Relaxed surfaces of Ti17C16Ta3Au11Pt (Cm)

Miller indices refer to the conventional cell with roughly a = 10.7 Å, b = 6.2 Å, c = 18.5 Å, beta = 90.0°. A slab's termination, or an adsorbate's site, needn't be the most stable one. Unless it was free, the lattice is the bulk crystal's, which may come from another functional.

A (001) slab (11 Au, 16 C, 1 Pt, 3 Ta and 17 Ti atoms), relaxed in RPBE with the first 24 atoms held:
48
Lattice="6.2453 0 0 3.1202 5.41 0 0 0 31.3772" pbc="T T F"
Au 3.126 0.013 6.192
Au 1.573 2.701 6.192
Au 4.669 2.697 6.192
Pt 9.359 5.406 6.303
Au 6.243 1.782 8.538
Au 4.663 4.518 8.538
Au 7.819 4.517 8.546
Au 3.119 1.801 8.564
Ti 1.547 0.894 10.693
Ti 4.692 0.905 10.681
Ti 3.129 3.612 10.681
Ti 6.231 3.599 10.685
C 0 0 11.774
C 4.684 2.706 11.767
C 7.798 2.703 11.767
C 6.237 5.404 11.767
Ta 3.114 1.799 13.136
Ti 6.247 1.802 13.144
Ti 4.682 4.511 13.144
Ta 7.799 4.505 13.131
C 1.551 0.896 14.35
C 4.693 0.911 14.366
C 3.134 3.61 14.366
C 6.23 3.599 14.353
Ti 0.002 0.001 15.622
Ti 3.121 0.002 15.623
Ti 1.561 2.703 15.623
Ti 4.683 2.705 15.594
C 3.118 1.801 16.879
C 6.249 1.791 16.868
C 4.674 4.519 16.868
C 7.814 4.514 16.863
Ti 1.567 0.905 18.062
Ti 4.681 0.908 18.067
Ti 3.125 3.601 18.067
Ta 6.243 3.606 18.077
C 0.001 0 19.446
C 3.125 0.003 19.447
C 1.564 2.706 19.447
C 4.681 2.704 19.443
Ti 3.124 1.804 20.493
Ti 6.247 1.789 20.503
Ti 4.671 4.517 20.503
Ti 7.82 4.517 20.502
Au 6.245 3.607 22.644
Au 1.564 0.904 22.655
Au 4.683 0.904 22.655
Au 3.123 3.605 22.655

A (001) slab with H added as an adsorbate (11 Au, 16 C, 1 H, 1 Pt, 3 Ta and 17 Ti atoms), relaxed in RPBE with the first 24 atoms held:
49
Lattice="6.2453 0 0 3.1202 5.41 0 0 0 31.3772" pbc="T T F"
Au 1.563 0.903 6.228
Au 4.684 0.903 6.228
Au 3.123 3.606 6.228
Au 6.245 3.607 6.238
Ti 3.124 1.805 8.392
Ti 6.247 1.791 8.382
Ti 4.672 4.517 8.382
Ti 7.82 4.517 8.383
C 0.001 0.001 9.438
C 3.126 0.003 9.437
C 1.564 2.706 9.437
C 4.682 2.704 9.441
Ti 1.567 0.905 10.821
Ti 4.683 0.907 10.816
Ti 3.125 3.603 10.816
Ta 6.244 3.607 10.811
C 3.118 1.801 12
C 6.25 1.791 12.01
C 4.674 4.519 12.01
C 7.814 4.514 12.015
Ti 0.002 0.001 13.263
Ti 3.121 0.002 13.261
Ti 1.562 2.703 13.261
Ti 4.683 2.705 13.29
C 1.552 0.896 14.529
C 4.693 0.911 14.514
C 3.134 3.611 14.513
C 6.232 3.599 14.527
Ta 3.116 1.799 15.747
Ti 6.249 1.803 15.739
Ti 4.684 4.512 15.737
Ta 7.8 4.505 15.752
C 0.003 0 17.106
C 4.685 2.706 17.112
C 7.801 2.703 17.111
C 6.24 5.407 17.111
Ti 1.552 0.894 18.191
Ti 4.696 0.907 18.206
Ti 3.134 3.613 18.201
Ti 6.234 3.601 18.2
Au 3.118 1.804 20.326
Au 4.669 4.515 20.319
Au 6.248 1.778 20.364
Au 7.824 4.523 20.353
Pt 3.184 5.361 22.65
Au 1.603 2.704 22.694
Au 4.648 2.823 22.73
Au 6.1 5.385 22.731
H 4.906 0.781 23.077

A (001) slab with H added as an adsorbate (11 Au, 16 C, 1 H, 1 Pt, 3 Ta and 17 Ti atoms), relaxed in RPBE with the first 24 atoms held:
49
Lattice="6.2453 0 0 3.1202 5.41 0 0 0 31.3772" pbc="T T F"
Au 1.563 0.903 6.228
Au 4.684 0.903 6.228
Au 3.123 3.606 6.228
Au 6.245 3.607 6.238
Ti 3.124 1.805 8.392
Ti 6.247 1.791 8.382
Ti 4.672 4.517 8.382
Ti 7.82 4.517 8.383
C 0.001 0.001 9.438
C 3.126 0.003 9.437
C 1.564 2.706 9.437
C 4.682 2.704 9.441
Ti 1.567 0.905 10.821
Ti 4.683 0.907 10.816
Ti 3.125 3.603 10.816
Ta 6.244 3.607 10.811
C 3.118 1.801 12
C 6.25 1.791 12.01
C 4.674 4.519 12.01
C 7.814 4.514 12.015
Ti 0.002 0.001 13.263
Ti 3.121 0.002 13.261
Ti 1.562 2.703 13.261
Ti 4.683 2.705 13.29
C 1.551 0.896 14.527
C 4.693 0.911 14.511
C 3.134 3.611 14.511
C 6.231 3.6 14.523
Ta 3.114 1.8 15.748
Ti 6.248 1.8 15.734
Ti 4.681 4.513 15.734
Ta 7.802 4.507 15.747
C 0 0.001 17.109
C 4.682 2.706 17.105
C 7.798 2.703 17.105
C 6.237 5.406 17.105
Ti 1.547 0.894 18.194
Ti 4.694 0.907 18.203
Ti 3.13 3.615 18.204
Ti 6.231 3.6 18.159
Au 3.121 1.803 20.324
Au 6.245 1.823 20.362
Au 4.692 4.504 20.367
Au 7.779 4.496 20.352
Pt 6.218 0.004 22.588
Au 3.119 0.021 22.717
Au 1.585 2.7 22.715
Au 4.667 2.7 22.716
H 6.193 0.013 24.138

A (001) slab with OH added as an adsorbate (11 Au, 16 C, 1 H, 1 O, 1 Pt, 3 Ta and 17 Ti atoms), relaxed in RPBE with the first 24 atoms held:
50
Lattice="6.2453 0 0 3.1202 5.41 0 0 0 31.3772" pbc="T T F"
Au 3.126 0.013 6.192
Au 1.573 2.701 6.192
Au 4.669 2.697 6.192
Pt 9.359 5.406 6.303
Au 6.243 1.782 8.538
Au 4.663 4.518 8.538
Au 7.819 4.517 8.546
Au 3.119 1.801 8.564
Ti 1.547 0.894 10.693
Ti 4.692 0.905 10.681
Ti 3.129 3.612 10.681
Ti 6.231 3.599 10.685
C 0 0 11.774
C 4.684 2.706 11.767
C 7.798 2.703 11.767
C 6.237 5.404 11.767
Ta 3.114 1.799 13.136
Ti 6.247 1.802 13.144
Ti 4.682 4.511 13.144
Ta 7.799 4.505 13.131
C 1.551 0.896 14.35
C 4.693 0.911 14.366
C 3.134 3.61 14.366
C 6.23 3.599 14.353
Ti 0.002 0.001 15.616
Ti 3.121 0.003 15.619
Ti 1.561 2.702 15.617
Ti 4.683 2.705 15.59
C 3.118 1.801 16.876
C 6.249 1.791 16.867
C 4.674 4.519 16.866
C 7.814 4.514 16.861
Ti 1.562 0.907 18.059
Ti 4.685 0.909 18.063
Ti 3.125 3.603 18.058
Ta 6.243 3.603 18.07
C 3.125 0.004 19.433
C 1.567 2.709 19.436
C 4.678 2.707 19.433
C 3.121 5.408 19.436
Ti 3.124 1.805 20.481
Ti 6.246 1.791 20.541
Ti 4.671 4.518 20.493
Ti 7.819 4.518 20.493
Au 1.561 0.904 22.635
Au 4.685 0.904 22.634
Au 3.123 3.607 22.599
Au 6.245 3.602 22.624
O 3.125 0.026 24.3
H 3.126 0.067 25.273

A (001) slab with OH added as an adsorbate (11 Au, 16 C, 1 H, 1 O, 1 Pt, 3 Ta and 17 Ti atoms), relaxed in RPBE with the first 24 atoms held:
50
Lattice="6.2453 0 0 3.1202 5.41 0 0 0 31.3772" pbc="T T F"
Au 3.126 0.013 6.192
Au 1.573 2.701 6.192
Au 4.669 2.697 6.192
Pt 9.359 5.406 6.303
Au 6.243 1.782 8.538
Au 4.663 4.518 8.538
Au 7.819 4.517 8.546
Au 3.119 1.801 8.564
Ti 1.547 0.894 10.693
Ti 4.692 0.905 10.681
Ti 3.129 3.612 10.681
Ti 6.231 3.599 10.685
C 0 0 11.774
C 4.684 2.706 11.767
C 7.798 2.703 11.767
C 6.237 5.404 11.767
Ta 3.114 1.799 13.136
Ti 6.247 1.802 13.144
Ti 4.682 4.511 13.144
Ta 7.799 4.505 13.131
C 1.551 0.896 14.35
C 4.693 0.911 14.366
C 3.134 3.61 14.366
C 6.23 3.599 14.353
Ti 0.002 0.001 15.615
Ti 3.121 0.002 15.619
Ti 1.561 2.703 15.619
Ti 4.683 2.705 15.592
C 3.119 1.802 16.874
C 6.25 1.793 16.866
C 4.675 4.518 16.866
C 7.815 4.514 16.862
Ti 1.567 0.905 18.055
Ti 4.682 0.905 18.06
Ti 3.123 3.604 18.06
Ta 6.248 3.609 18.075
C 0.007 0.004 19.426
C 3.125 0.005 19.439
C 1.565 2.705 19.439
C 4.68 2.703 19.432
Ti 3.122 1.803 20.479
Ti 6.239 1.782 20.5
Ti 4.661 4.514 20.5
Ti 7.847 4.533 20.529
Au 1.516 0.876 22.604
Au 6.286 3.631 22.582
Au 4.646 0.944 22.663
Au 3.139 3.553 22.663
O 3.8 2.195 24.477
H 4.49 2.594 25.036

A (001) slab with OH added as an adsorbate (11 Au, 16 C, 1 H, 1 O, 1 Pt, 3 Ta and 17 Ti atoms), relaxed in RPBE with the first 24 atoms held:
50
Lattice="6.2453 0 0 3.1202 5.41 0 0 0 31.3772" pbc="T T F"
Au 1.563 0.903 6.228
Au 4.684 0.903 6.228
Au 3.123 3.606 6.228
Au 6.245 3.607 6.238
Ti 3.124 1.805 8.392
Ti 6.247 1.791 8.382
Ti 4.672 4.517 8.382
Ti 7.82 4.517 8.383
C 0.001 0.001 9.438
C 3.126 0.003 9.437
C 1.564 2.706 9.437
C 4.682 2.704 9.441
Ti 1.567 0.905 10.821
Ti 4.683 0.907 10.816
Ti 3.125 3.603 10.816
Ta 6.244 3.607 10.811
C 3.118 1.801 12
C 6.25 1.791 12.01
C 4.674 4.519 12.01
C 7.814 4.514 12.015
Ti 0.002 0.001 13.263
Ti 3.121 0.002 13.261
Ti 1.562 2.703 13.261
Ti 4.683 2.705 13.29
C 1.551 0.896 14.529
C 4.694 0.91 14.513
C 3.133 3.611 14.513
C 6.231 3.6 14.525
Ti 6.248 1.8 15.736
Ti 4.681 4.513 15.736
Ta 7.801 4.506 15.748
Ta 3.114 1.799 15.753
C -0.001 0 17.113
C 4.684 2.706 17.109
C 7.797 2.702 17.109
C 6.236 5.404 17.109
Ti 1.547 0.894 18.2
Ti 4.694 0.907 18.21
Ti 3.13 3.614 18.21
Ti 6.233 3.6 18.17
Au 3.112 1.798 20.324
Au 6.227 1.79 20.366
Au 4.664 4.501 20.364
Au 7.814 4.515 20.364
Pt 0.06 0.03 22.631
Au 3.115 0.004 22.684
Au 1.56 2.695 22.683
Au 4.641 2.684 22.693
O 9.317 5.369 24.621
H 0.707 0.466 24.971
